Relaxed structures from a DFT study of the reaction O-H* + Ti(OiPr)4 → O-Ti(OiPr)3* + iPrOH (first ligand exchange) on hydroxylated α-Al2O3(0001), with 15.3 bridging OH per nm²

They can include metastable forms and reference structures, such as a clean host or a free molecule. Learned potentials proposed many of the starting structures, and made any amorphous part.

A molecule (C12H28O4Ti), relaxed in r2SCAN+rVV10:
45
C12H28O4Ti
Ti 0.01 0.611 -0.591
C -1.812 0.396 2.546
C -0.298 0.509 2.516
C 0.38 -0.572 3.341
O 0.169 0.43 1.188
H -2.264 1.167 1.921
H -2.121 -0.58 2.164
H -2.187 0.504 3.565
H -0.004 1.493 2.908
H 0.1 -1.56 2.968
H 1.465 -0.475 3.281
H 0.082 -0.501 4.389
C -2.474 -0.148 -3.059
C -2.855 0.495 -1.736
C -3.64 -0.45 -0.842
O -1.698 0.941 -1.062
H -1.908 0.553 -3.674
H -1.851 -1.027 -2.881
H -3.365 -0.454 -3.609
H -3.466 1.387 -1.934
H -3.892 0.034 0.102
H -4.565 -0.765 -1.33
H -3.043 -1.34 -0.625
C -0.242 -2.984 -0.453
C 0.946 -2.26 -1.066
C 2.167 -2.3 -0.162
O 0.601 -0.919 -1.349
H -0.004 -4.032 -0.259
H -0.515 -2.51 0.494
H -1.102 -2.943 -1.122
H 1.195 -2.731 -2.026
H 1.939 -1.815 0.79
H 3.003 -1.777 -0.627
H 2.468 -3.331 0.034
C 3.345 1.473 -0.756
C 2.291 2.567 -0.834
C 2.207 3.371 0.453
O 1.026 2.014 -1.133
H 4.339 1.9 -0.608
H 3.35 0.882 -1.673
H 3.129 0.807 0.084
H 2.541 3.243 -1.663
H 3.16 3.857 0.671
H 1.435 4.135 0.374
H 1.957 2.708 1.285

A slab (Al49C12H49O88Ti), relaxed in r2SCAN+rVV10 with the first 35 atoms held:
199
Lattice="12.5758 0 0 -6.2879 10.891 0 0 0 27.5" pbc="T T F"
Al 0.001 0 6
Al 8.085 1.556 6
Al 3.594 3.112 6
Al -0.897 4.668 6
Al 7.187 6.224 6
Al 2.696 7.78 6
Al -1.796 9.335 6
O 11.002 0.59 6.137
O 1.299 1.069 6.137
O 3.871 1.453 6.137
O 6.511 2.146 6.137
O 9.383 2.625 6.137
O -0.621 3.009 6.137
O 2.019 3.702 6.137
O 4.892 4.181 6.137
O 7.464 4.565 6.137
O -2.472 5.258 6.137
O 0.401 5.737 6.137
O 2.972 6.121 6.137
O 5.612 6.814 6.137
O -4.091 7.293 6.137
O -1.519 7.677 6.137
O 1.121 8.369 6.137
O 3.994 8.848 6.137
O 6.565 9.233 6.137
O -3.37 9.925 6.137
O -0.498 10.404 6.137
O 2.074 10.789 6.137
Al 5.391 1.038 7.002
Al 0.899 2.594 7.002
Al 8.984 4.149 7.002
Al 4.492 5.705 7.002
Al 0.001 7.261 7.002
Al -4.491 8.817 7.002
Al 3.594 10.373 7.002
Al 2.695 0.519 7.282
Al 10.78 2.074 7.281
Al 6.29 3.631 7.28
Al 1.798 5.187 7.28
Al -2.695 6.743 7.278
Al 5.39 8.299 7.282
Al 0.9 9.854 7.281
O 4.276 0.066 8.28
O 6.789 0.558 8.277
O 9.599 0.931 8.278
O -0.215 1.621 8.28
O 2.297 2.12 8.283
O 5.109 2.49 8.281
O 7.869 3.175 8.28
O 10.381 3.67 8.275
O 0.617 4.044 8.281
O 3.378 4.731 8.279
O 5.889 5.223 8.278
O 8.698 5.6 8.277
O -1.118 6.29 8.275
O 1.399 6.782 8.278
O 4.205 7.154 8.281
O 6.972 7.847 8.276
O -3.092 8.34 8.277
O -0.284 8.713 8.278
O 2.48 9.398 8.282
O 4.993 9.892 8.282
O -4.774 10.27 8.279
Al 3.599 3.113 9.15
Al -0.902 4.667 9.144
Al 7.186 6.224 9.145
Al -1.797 9.336 9.149
Al 0.003 0 9.155
Al 8.088 1.551 9.151
Al 2.695 7.776 9.158
Al 5.388 1.038 9.612
Al 0.898 2.596 9.615
Al 8.976 4.147 9.61
Al 4.493 5.708 9.614
Al -0.004 7.268 9.603
Al -4.494 8.82 9.611
Al 3.595 10.366 9.615
O 0.197 5.632 10.443
O 5.807 6.71 10.45
O 8.366 0.117 10.464
O 11.188 0.477 10.467
O 1.114 0.967 10.468
O 3.86 1.674 10.454
O 6.698 2.03 10.467
O 9.199 2.52 10.466
O -0.624 3.231 10.458
O 2.212 3.609 10.486
O 4.691 4.08 10.484
O 7.459 4.785 10.461
O -2.292 5.141 10.464
O 2.968 6.317 10.469
O 8.304 7.187 10.46
O -1.519 7.901 10.462
O 1.309 8.251 10.466
O 3.806 8.73 10.474
O 6.568 9.458 10.468
O -3.187 9.812 10.47
O -0.68 10.298 10.465
Al 2.694 0.516 11.402
Al 10.782 2.071 11.385
Al 6.294 3.624 11.401
Al 1.757 5.195 11.357
Al -2.695 6.739 11.377
Al 5.395 8.299 11.399
Al 0.909 9.846 11.381
Al 12.558 0.021 11.728
Al 8.065 1.577 11.723
Al 3.575 3.108 11.719
Al -0.921 4.68 11.715
Al 7.171 6.242 11.707
Al 2.688 7.783 11.743
Al -1.815 9.354 11.717
O 5.127 2.634 12.532
O 0.631 4.225 12.546
O 6.006 5.128 12.55
O 6.957 0.431 12.62
H 4.814 0.62 12.622
O 9.607 1.105 12.57
O -0.416 1.549 12.628
O 2.435 2.003 12.588
H 0.341 2.162 12.636
O 7.66 3.097 12.631
O -2.032 3.556 12.623
O 8.709 5.761 12.556
O -1.314 6.218 12.608
O 1.552 6.644 12.559
H -0.569 6.844 12.584
O 4.233 7.357 12.554
O 6.776 7.763 12.622
O -2.942 8.222 12.608
O -0.276 8.873 12.575
O 2.269 9.31 12.632
O 5.133 9.792 12.593
O -4.769 10.439 12.585
O -2.21 10.876 12.619
H 8.403 3.723 12.662
H 4.031 5.183 12.662
H 7.526 8.383 12.651
H 3.042 9.901 12.659
O 3.252 4.608 12.817
H 7.409 0.122 13.41
H -1.599 3.25 13.424
H 4.486 7.063 13.431
H -2.544 7.928 13.431
H 5.443 9.477 13.444
H 9.765 1.383 13.471
H 2.77 1.882 13.486
H 5.211 2.797 13.473
H 0.806 4.496 13.46
H 6.168 4.946 13.477
H 8.871 5.987 13.471
H 1.753 6.339 13.452
H -0.122 9.184 13.468
H -4.625 10.763 13.475
H -0.178 6.343 14.626
H 5.668 1.022 14.71
H 7.104 6.791 14.714
H 3.347 0.085 14.945
O 1.495 5.247 14.936
O 3.633 2.768 15.007
O 4.659 5.718 15.02
Ti 3.217 4.572 15.146
H 1.636 7.878 15.304
H 7.237 5.134 15.368
C 0.463 6.072 15.474
H 5.175 8.289 15.464
C 6.955 6.166 15.599
C 5.56 1.494 15.688
H 6.171 2.4 15.702
C 3.22 0.586 15.91
H 2.171 0.862 16.047
C 4.101 1.823 15.963
H -0.729 4.36 16.007
C 5.504 6.243 16.043
C 1.057 7.341 16.06
H 5.946 0.812 16.45
H 7.609 6.519 16.399
C 5.079 7.666 16.357
H 0.263 8.002 16.417
C -0.385 5.292 16.461
H -1.262 5.878 16.743
H 4.038 7.692 16.682
H -2.792 10.775 16.701
O 3.197 4.564 16.947
H 5.366 5.622 16.936
H 1.712 7.106 16.903
H 4.024 2.288 16.953
H 5.703 8.092 17.145
H 0.174 5.051 17.365
H 1.254 3.067 17.842
C 2.731 4.586 18.272
H 2.021 5.421 18.364
C 2.001 3.292 18.604
H 2.702 2.457 18.654
H 4.366 5.799 19.007
H 4.641 4.051 19.113
C 3.893 4.84 19.221
H 1.499 3.377 19.57
H 3.544 4.849 20.256

A slab (Al49C12H49O88Ti), relaxed in r2SCAN+rVV10 with the first 35 atoms held:
199
Lattice="12.5758 0 0 -6.2879 10.891 0 0 0 27.5" pbc="T T F"
Al 0.001 0 6
Al 8.085 1.556 6
Al 3.594 3.112 6
Al -0.897 4.668 6
Al 7.187 6.224 6
Al 2.696 7.78 6
Al -1.796 9.335 6
O 11.002 0.59 6.137
O 1.299 1.069 6.137
O 3.871 1.453 6.137
O 6.511 2.146 6.137
O 9.383 2.625 6.137
O -0.621 3.009 6.137
O 2.019 3.702 6.137
O 4.892 4.181 6.137
O 7.464 4.565 6.137
O -2.472 5.258 6.137
O 0.401 5.737 6.137
O 2.972 6.121 6.137
O 5.612 6.814 6.137
O -4.091 7.293 6.137
O -1.519 7.677 6.137
O 1.121 8.369 6.137
O 3.994 8.848 6.137
O 6.565 9.233 6.137
O -3.37 9.925 6.137
O -0.498 10.404 6.137
O 2.074 10.789 6.137
Al 5.391 1.038 7.002
Al 0.899 2.594 7.002
Al 8.984 4.149 7.002
Al 4.492 5.705 7.002
Al 0.001 7.261 7.002
Al -4.491 8.817 7.002
Al 3.594 10.373 7.002
Al 2.695 0.519 7.281
Al 10.78 2.074 7.281
Al 6.289 3.63 7.28
Al 1.798 5.187 7.28
Al -2.694 6.743 7.279
Al 5.39 8.299 7.282
Al 0.9 9.854 7.281
O 4.276 0.066 8.28
O 6.789 0.559 8.278
O 9.599 0.932 8.278
O -0.215 1.621 8.279
O 2.297 2.119 8.281
O 5.108 2.49 8.281
O 7.869 3.176 8.28
O 10.381 3.671 8.277
O 0.617 4.044 8.28
O 3.378 4.732 8.277
O 5.889 5.224 8.279
O 8.699 5.6 8.277
O -1.117 6.289 8.276
O 1.4 6.782 8.278
O 4.206 7.155 8.282
O 6.971 7.846 8.278
O -3.092 8.339 8.277
O -0.284 8.712 8.278
O 2.48 9.4 8.282
O 4.992 9.893 8.281
O -4.774 10.269 8.279
Al 3.596 3.113 9.146
Al -0.899 4.667 9.147
Al 7.186 6.223 9.144
Al -1.796 9.334 9.148
Al 0.001 0 9.155
Al 8.089 1.552 9.152
Al 2.695 7.777 9.16
Al 5.388 1.037 9.61
Al 0.898 2.595 9.614
Al 8.98 4.149 9.609
Al 4.491 5.71 9.613
Al -0.001 7.265 9.605
Al -4.495 8.82 9.611
Al 3.594 10.368 9.616
O 0.202 5.63 10.448
O 8.364 0.122 10.465
O 11.187 0.48 10.467
O 1.114 0.966 10.467
O 3.861 1.672 10.454
O 6.696 2.033 10.467
O 9.196 2.522 10.468
O -0.625 3.231 10.458
O 2.212 3.605 10.477
O 4.693 4.08 10.479
O 7.462 4.788 10.46
O -2.292 5.142 10.469
O 2.966 6.319 10.469
O 5.805 6.708 10.457
O 8.306 7.187 10.46
O -1.518 7.9 10.462
O 1.307 8.253 10.465
O 3.803 8.733 10.473
O 6.567 9.458 10.467
O -3.187 9.811 10.471
O -0.68 10.299 10.463
Al 2.694 0.513 11.401
Al 10.781 2.073 11.385
Al 6.29 3.626 11.388
Al 1.77 5.19 11.368
Al -2.691 6.739 11.379
Al 5.391 8.303 11.405
Al 0.907 9.849 11.381
Al 12.559 0.023 11.728
Al 8.062 1.582 11.726
Al 3.571 3.103 11.713
Al -0.915 4.681 11.718
Al 7.174 6.247 11.703
Al 2.681 7.786 11.744
Al -1.814 9.353 11.714
O 5.123 2.641 12.537
O 0.634 4.217 12.546
O 6.95 0.44 12.624
H 4.821 0.617 12.621
O 9.603 1.113 12.575
O -0.415 1.552 12.627
O 2.431 1.999 12.583
H 0.339 2.168 12.63
O 7.657 3.108 12.63
O -2.032 3.558 12.622
H 4.039 5.143 12.648
O 6.008 5.131 12.559
O 8.704 5.765 12.569
O -1.312 6.216 12.615
O 1.548 6.646 12.565
H -0.561 6.836 12.602
O 4.223 7.405 12.569
O 6.782 7.767 12.618
O -2.935 8.221 12.613
H 7.528 8.39 12.65
O -0.277 8.878 12.576
O 2.261 9.319 12.628
O 5.13 9.802 12.589
O -4.768 10.436 12.582
O -2.206 10.876 12.615
H 8.406 3.728 12.656
H 3.038 9.903 12.656
O 3.235 4.603 12.781
H 7.405 0.126 13.411
H -1.601 3.254 13.425
H 6.275 4.862 13.439
H 4.439 6.908 13.362
H -2.516 7.927 13.425
H 5.399 9.475 13.449
H 9.764 1.397 13.474
H 2.752 1.891 13.486
H 5.198 2.802 13.479
H 0.83 4.472 13.46
H 8.855 6.047 13.471
H 1.74 6.349 13.463
H -0.127 9.195 13.466
H -4.635 10.756 13.475
H 6.193 7.044 14.691
H 3.276 0.127 14.782
H -0.287 6.119 14.768
H 5.604 1.028 14.877
O 1.517 5.218 14.931
O 4.59 5.83 14.909
O 3.625 2.819 15.053
Ti 3.251 4.627 15.221
H 7.054 4.801 15.298
H 1.366 7.84 15.322
C 5.701 6.493 15.504
C 0.441 5.909 15.563
C 3.018 0.591 15.739
H 1.969 0.902 15.734
C 5.393 1.417 15.876
C 3.923 1.789 15.99
H 6.027 2.291 16.047
H -0.607 4.106 16.093
C 6.68 5.478 16.072
C 0.941 7.23 16.124
H 4.495 8.176 16.095
H 7.541 5.985 16.513
C 5.208 7.482 16.546
H -3.138 10.738 16.528
H 5.655 0.651 16.61
C -0.216 4.999 16.585
H 0.122 7.788 16.585
H 6.199 4.876 16.845
H 1.716 7.063 16.875
H 3.722 2.177 16.995
O 3.271 4.66 17.017
H 6.043 8.056 16.954
H -1.045 5.51 17.08
H 0.504 4.682 17.341
H 4.709 6.956 17.362
H 5.035 3.227 18.368
C 3.192 4.374 18.395
H 2.53 3.504 18.517
H 1.594 5.79 18.803
C 4.569 4.026 18.945
H 5.22 4.902 18.912
H 3.225 6.436 19.032
C 2.596 5.552 19.154
H 4.485 3.702 19.984
H 2.54 5.315 20.219

A slab (Al49C12H49O88Ti), relaxed in r2SCAN+rVV10 with the first 35 atoms held:
199
Lattice="12.5758 0 0 -6.2879 10.891 0 0 0 27.5" pbc="T T F"
Al 0.001 0 6
Al 8.085 1.556 6
Al 3.594 3.112 6
Al -0.897 4.668 6
Al 7.187 6.224 6
Al 2.696 7.78 6
Al -1.796 9.335 6
O 11.002 0.59 6.137
O 1.299 1.069 6.137
O 3.871 1.453 6.137
O 6.511 2.146 6.137
O 9.383 2.625 6.137
O -0.621 3.009 6.137
O 2.019 3.702 6.137
O 4.892 4.181 6.137
O 7.464 4.565 6.137
O -2.472 5.258 6.137
O 0.401 5.737 6.137
O 2.972 6.121 6.137
O 5.612 6.814 6.137
O -4.091 7.293 6.137
O -1.519 7.677 6.137
O 1.121 8.369 6.137
O 3.994 8.848 6.137
O 6.565 9.233 6.137
O -3.37 9.925 6.137
O -0.498 10.404 6.137
O 2.074 10.789 6.137
Al 5.391 1.038 7.002
Al 0.899 2.594 7.002
Al 8.984 4.149 7.002
Al 4.492 5.705 7.002
Al 0.001 7.261 7.002
Al -4.491 8.817 7.002
Al 3.594 10.373 7.002
Al 2.695 0.518 7.282
Al 10.78 2.074 7.281
Al 6.291 3.631 7.28
Al 1.797 5.187 7.279
Al -2.696 6.743 7.28
Al 5.391 8.299 7.282
Al 0.9 9.855 7.279
O 4.276 0.067 8.28
O 6.79 0.558 8.276
O 9.6 0.931 8.277
O -0.213 1.621 8.282
O 2.297 2.122 8.286
O 5.109 2.49 8.279
O 7.869 3.175 8.279
O 10.381 3.669 8.275
O 0.618 4.044 8.285
O 3.375 4.732 8.28
O 5.888 5.224 8.279
O 8.698 5.6 8.278
O -1.118 6.29 8.274
O 1.4 6.781 8.278
O 4.204 7.153 8.281
O 6.971 7.845 8.278
O -3.092 8.34 8.278
O -0.284 8.712 8.277
O 2.48 9.399 8.279
O 4.994 9.892 8.28
O -4.773 10.27 8.279
Al 3.602 3.114 9.143
Al -0.906 4.666 9.146
Al 8.089 1.551 9.15
Al 7.187 6.223 9.155
Al 2.694 7.78 9.153
Al -1.798 9.336 9.152
Al -6.284 10.89 9.154
Al 5.393 1.034 9.612
Al 0.898 2.595 9.617
Al 8.975 4.146 9.613
Al 4.494 5.708 9.61
Al -0.009 7.271 9.601
Al -4.492 8.816 9.614
Al 3.596 10.367 9.613
O 0.191 5.633 10.439
O 8.367 0.114 10.46
O 11.19 0.474 10.469
O 1.118 0.969 10.472
O 3.863 1.672 10.454
O 6.699 2.029 10.463
O 9.202 2.515 10.462
O -0.622 3.231 10.463
O 2.214 3.609 10.504
O 4.69 4.079 10.474
O 7.458 4.785 10.462
O -2.294 5.138 10.466
O 2.969 6.315 10.478
O 5.802 6.708 10.455
O 8.3 7.185 10.467
O -1.522 7.901 10.461
O 1.311 8.252 10.459
O 3.809 8.731 10.467
O 6.568 9.457 10.465
O -3.185 9.814 10.469
O -0.681 10.297 10.462
Al 1.733 5.203 11.346
Al 2.697 0.513 11.402
Al 10.781 2.069 11.388
Al 6.298 3.622 11.403
Al -2.697 6.738 11.387
Al 5.4 8.293 11.393
Al 0.907 9.845 11.382
Al 12.558 0.018 11.728
Al 8.069 1.57 11.72
Al 3.601 3.093 11.701
Al -0.925 4.676 11.722
Al 7.166 6.233 11.731
Al 2.684 7.788 11.731
Al -1.815 9.357 11.723
O 4.229 7.303 12.549
O 6.952 0.428 12.604
O 9.61 1.095 12.569
O -0.415 1.548 12.625
O 2.461 2.021 12.615
H 0.332 2.172 12.632
O 5.128 2.643 12.552
O 7.671 3.09 12.616
O -2.037 3.55 12.621
H 8.41 3.721 12.648
O 0.636 4.236 12.559
O 6.013 5.117 12.553
H 4.057 5.269 12.595
O 8.711 5.761 12.564
O -1.314 6.212 12.607
O 1.555 6.642 12.551
H -0.568 6.835 12.58
O 6.769 7.758 12.632
O -2.942 8.223 12.607
O -0.272 8.875 12.564
O 2.277 9.305 12.631
O 5.145 9.775 12.607
O -4.764 10.441 12.571
O -2.217 10.876 12.628
H 4.811 0.614 12.674
H 7.526 8.367 12.657
H 3.032 9.919 12.656
O 3.311 4.646 12.8
H 7.346 0.135 13.429
H -1.63 3.264 13.443
H -2.563 7.941 13.444
H 5.515 9.484 13.444
H 9.767 1.361 13.474
H 2.799 1.782 13.484
H 5.237 2.977 13.456
H 0.764 4.52 13.483
H 6.07 4.882 13.491
H 8.858 5.983 13.483
H 1.636 6.419 13.486
H 4.361 7.448 13.487
H -0.111 9.15 13.467
H -4.586 10.677 13.481
H -0.181 7.223 14.566
H 6.582 1.825 14.685
H 0.981 1.31 14.752
Ti 3.298 4.622 14.83
O 5.143 4.115 14.928
H 4.133 8.757 14.907
H 7.811 3.938 15.045
O 1.471 5.131 15.017
H 5.694 6.75 15.349
H 2.342 0.439 15.527
H 5.034 1.523 15.503
O 3.704 6.282 15.549
C 0.32 7.196 15.532
H 1.261 7.75 15.466
C 6.025 1.965 15.614
O 2.935 2.986 15.617
C 1.475 1.087 15.7
C 5.915 3.452 15.922
H -0.355 5.2 15.918
C 0.595 5.757 15.947
C 4.532 8.488 15.888
C 7.294 4.093 15.996
C 4.836 6.996 15.995
H 5.432 9.08 16.076
H 7.222 5.164 16.19
H 0.765 0.548 16.331
H -0.323 7.685 16.269
H 6.551 1.452 16.424
C 1.925 2.373 16.383
H 1.059 3.047 16.44
H 3.774 8.767 16.625
H 7.888 3.638 16.793
H 5.398 3.566 16.887
C 1.145 5.712 17.366
H 2.06 6.301 17.427
C 5.166 6.629 17.435
H 5.34 5.559 17.536
H 3.298 1.402 17.727
H 1.366 4.692 17.68
C 2.463 2.104 17.781
H 6.059 7.159 17.773
H 0.411 6.127 18.059
H 4.334 6.906 18.087
H 2.825 3.027 18.238
H 1.69 1.677 18.424

A slab (Al49C12H49O88Ti), relaxed in r2SCAN+rVV10 with the first 35 atoms held:
199
Lattice="12.5758 0 0 -6.2879 10.891 0 0 0 27.5" pbc="T T F"
Al 0.001 0 6
Al 8.085 1.556 6
Al 3.594 3.112 6
Al -0.897 4.668 6
Al 7.187 6.224 6
Al 2.696 7.78 6
Al -1.796 9.335 6
O 11.002 0.59 6.137
O 1.299 1.069 6.137
O 3.871 1.453 6.137
O 6.511 2.146 6.137
O 9.383 2.625 6.137
O -0.621 3.009 6.137
O 2.019 3.702 6.137
O 4.892 4.181 6.137
O 7.464 4.565 6.137
O -2.472 5.258 6.137
O 0.401 5.737 6.137
O 2.972 6.121 6.137
O 5.612 6.814 6.137
O -4.091 7.293 6.137
O -1.519 7.677 6.137
O 1.121 8.369 6.137
O 3.994 8.848 6.137
O 6.565 9.233 6.137
O -3.37 9.925 6.137
O -0.498 10.404 6.137
O 2.074 10.788 6.137
Al 5.39 1.038 7.002
Al 0.899 2.594 7.002
Al 8.984 4.149 7.002
Al 4.492 5.705 7.002
Al 0.001 7.261 7.002
Al -4.49 8.817 7.002
Al 3.594 10.373 7.002
Al 2.695 0.519 7.282
Al 10.78 2.074 7.281
Al 6.29 3.631 7.28
Al 1.798 5.187 7.28
Al -2.694 6.743 7.279
Al 5.39 8.299 7.283
Al 0.9 9.854 7.281
O 4.276 0.066 8.28
O 6.789 0.559 8.278
O 9.599 0.933 8.278
O -0.215 1.621 8.28
O 2.297 2.118 8.28
O 5.108 2.491 8.281
O 7.868 3.176 8.281
O 10.381 3.671 8.276
O 0.617 4.044 8.279
O 3.378 4.732 8.278
O 5.889 5.225 8.28
O 8.698 5.6 8.278
O -1.117 6.289 8.276
O 1.4 6.782 8.278
O 4.207 7.155 8.283
O 6.971 7.846 8.279
O -3.092 8.339 8.277
O -0.283 8.712 8.278
O 2.48 9.399 8.282
O 4.993 9.893 8.281
O -4.774 10.269 8.28
Al 3.596 3.113 9.146
Al -0.899 4.666 9.146
Al 7.186 6.224 9.147
Al -1.795 9.334 9.148
Al 0.002 -0.001 9.156
Al 8.088 1.552 9.151
Al 2.695 7.777 9.16
Al 5.388 1.037 9.61
Al 0.897 2.594 9.614
Al 8.978 4.149 9.61
Al 4.491 5.71 9.613
Al -0.001 7.264 9.605
Al -4.494 8.82 9.612
Al 3.594 10.368 9.616
O 0.202 5.629 10.447
O 8.365 0.122 10.463
O 11.188 0.48 10.467
O 1.115 0.966 10.469
O 3.86 1.671 10.453
O 6.695 2.033 10.467
O 9.196 2.522 10.467
O -0.625 3.23 10.457
O 2.211 3.602 10.478
O 4.693 4.082 10.48
O 7.46 4.788 10.465
O -2.292 5.142 10.468
O 2.967 6.319 10.469
O 5.803 6.706 10.463
O 8.305 7.187 10.46
O -1.518 7.9 10.461
O 1.307 8.252 10.465
O 3.804 8.734 10.473
O 6.568 9.459 10.467
O -3.186 9.81 10.471
O -0.68 10.298 10.463
Al 2.694 0.511 11.402
Al 10.781 2.073 11.386
Al 6.288 3.626 11.391
Al 1.771 5.188 11.37
Al -2.691 6.739 11.378
Al 5.393 8.306 11.406
Al 0.908 9.848 11.379
Al -0.016 0.026 11.73
Al 8.062 1.582 11.723
Al 3.568 3.1 11.711
Al -0.915 4.681 11.717
Al 7.174 6.247 11.708
Al 2.682 7.784 11.742
Al -1.813 9.353 11.716
O 5.122 2.645 12.532
O 0.633 4.217 12.546
O 6.954 0.436 12.619
H 4.819 0.617 12.621
O 9.603 1.113 12.574
O -0.415 1.553 12.627
O 2.436 1.995 12.594
H 0.335 2.173 12.635
O 7.658 3.108 12.629
O -2.033 3.559 12.62
O 6.011 5.134 12.584
O 8.705 5.765 12.569
O -1.313 6.216 12.613
O 1.55 6.645 12.565
H -0.562 6.836 12.602
O 4.223 7.421 12.577
O 6.784 7.768 12.619
O -2.935 8.221 12.612
O -0.276 8.877 12.575
O 2.262 9.317 12.627
O 5.132 9.805 12.59
O -4.767 10.436 12.585
O -2.207 10.874 12.619
H 8.409 3.725 12.654
H 4.043 5.123 12.651
H 7.531 8.391 12.65
H 3.04 9.902 12.655
O 3.228 4.6 12.774
H 4.447 6.849 13.314
H 7.41 0.122 13.404
H -1.605 3.258 13.426
H 6.314 4.846 13.448
H -2.518 7.927 13.425
H 5.406 9.474 13.447
H 9.762 1.399 13.473
H 2.783 1.87 13.485
H 5.162 2.827 13.474
H 0.821 4.473 13.462
H 8.862 6.043 13.471
H 1.747 6.339 13.458
H -0.127 9.194 13.466
H -4.628 10.756 13.476
H 5.736 1.064 14.676
H 6.171 7.005 14.682
H -0.313 6.117 14.75
H 3.401 0.174 14.931
O 1.483 5.204 14.936
O 4.519 5.87 14.947
O 3.752 2.854 15.03
H 1.426 7.863 15.07
Ti 3.224 4.627 15.233
H 4.261 8.442 15.306
C 0.446 5.987 15.532
C 5.519 6.708 15.514
C 5.653 1.517 15.665
H 6.29 2.404 15.689
C 3.294 0.665 15.904
C 0.986 7.351 15.93
C 4.208 1.88 15.965
H 2.253 0.962 16.053
H 6.778 5.05 16.087
C 4.867 7.96 16.076
H 0.181 7.975 16.328
H 6.027 0.807 16.408
H -0.496 4.244 16.384
H 5.627 8.665 16.421
C 6.333 5.94 16.539
C -0.173 5.238 16.697
H 1.752 7.244 16.702
H -2.726 10.837 16.682
H 7.141 6.565 16.927
H 4.215 7.711 16.917
H 4.158 2.321 16.968
O 3.191 4.606 17.023
H -1.041 5.781 17.077
H 5.706 5.625 17.375
H 0.552 5.13 17.504
H 2.52 2.414 18.35
C 3.385 4.401 18.402
H 4.418 4.045 18.542
H 3.923 6.462 18.784
C 2.43 3.336 18.923
H 1.397 3.681 18.856
H 2.205 6.1 19.011
C 3.218 5.716 19.148
H 2.651 3.117 19.97
H 3.391 5.569 20.216
